Relaxed structures from a DFT study of these cases:
- cleavage on the (100) plane of NaCl (Fm-3m)
- the (100) surface of NaCl (Fm-3m); cut between atomic planes 2.80 Å apart, with Na and Cl outermost on both sides

They can include metastable forms, forms that only their symmetry keeps from distorting, and reference structures, such as a clean host or a free molecule. Many lattices were held, and may come from another functional. Learned potentials proposed many of the starting structures, and made any amorphous part.

The crystal (NaCl), relaxed in r2SCAN with the lattice free:
{"group": "Fm-3m", "cell": {"a": 5.597}, "sites": [["Cl", "4b", 0, 0, 0.5], ["Na", "4a", 0, 0, 0]]}

A slab (6 Cl and 6 Na atoms), relaxed in r2SCAN with the first 4 atoms held:
12
Lattice="3.9578 0 0 0 3.9578 0 0 0 26.5" pbc="T T F"
Na 0 0 11.847
Cl 1.979 1.979 11.847
Cl 0 0 14.646
Na 1.979 1.979 14.646
Cl 1.968 1.985 6.201
Na 3.948 0.005 6.299
Na 1.975 1.983 9.021
Cl 3.955 0.002 9.054
Cl 1.983 1.987 17.434
Na 0.003 0.006 17.47
Na 1.976 1.992 20.18
Cl 3.954 0.012 20.278

The crystal (NaCl), relaxed in PBEsol with the lattice free:
{"group": "Fm-3m", "cell": {"a": 5.61}, "sites": [["Cl", "4b", 0, 0, 0.5], ["Na", "4a", 0, 0, 0]]}
